Relaxed surfaces of AlAs (F-43m)

Miller indices refer to the conventional cell with roughly a = 5.7 Å. A slab's termination, or an adsorbate's site, needn't be the most stable one. Unless it was free, the lattice is the bulk crystal's, which may come from another functional.

A (110) slab (8 Al and 8 As atoms), relaxed in r2SCAN+rVV10:
16
Lattice="4.0057 0 0 0 5.6649 0 0 0 27.9399" pbc="T T F"
As 2.003 1.505 6.742
Al 0 0.346 7.427
Al 2.003 2.741 8.867
As 0 4.162 8.985
As 2.003 1.365 10.936
Al 0 5.6 10.996
Al 2.003 2.765 12.948
As 0 4.18 12.988
As 2.003 1.348 14.952
Al 0 5.598 14.992
Al 2.003 2.768 16.944
As 0 4.197 17.004
As 2.003 1.33 18.955
Al 0 5.573 19.073
Al 2.003 3.179 20.513
As 0 4.337 21.198

A (110) slab (11 Al and 11 As atoms), relaxed in r2SCAN+rVV10 with the first 6 atoms held:
22
Lattice="4.0057 0 0 0 5.6649 0 0 0 33.9484" pbc="T T F"
Al 0 0 14.971
As 2.003 1.416 14.971
Al 2.003 2.832 16.974
As 0 4.249 16.974
Al 0 0 18.977
As 2.003 1.416 18.977
As 2.003 1.567 6.746
Al 0 0.405 7.425
Al 2.003 2.799 8.873
As 0 4.221 8.981
As 2.003 1.424 10.941
Al 0 5.659 10.99
Al 2.003 2.823 12.958
As 0 4.239 12.979
Al 2.003 2.823 20.99
As 0 4.239 20.969
As 2.003 1.424 23.007
Al 0 5.659 22.958
As 0 4.221 24.968
Al 2.003 2.799 25.076
Al 0 0.405 26.524
As 2.003 1.567 27.203
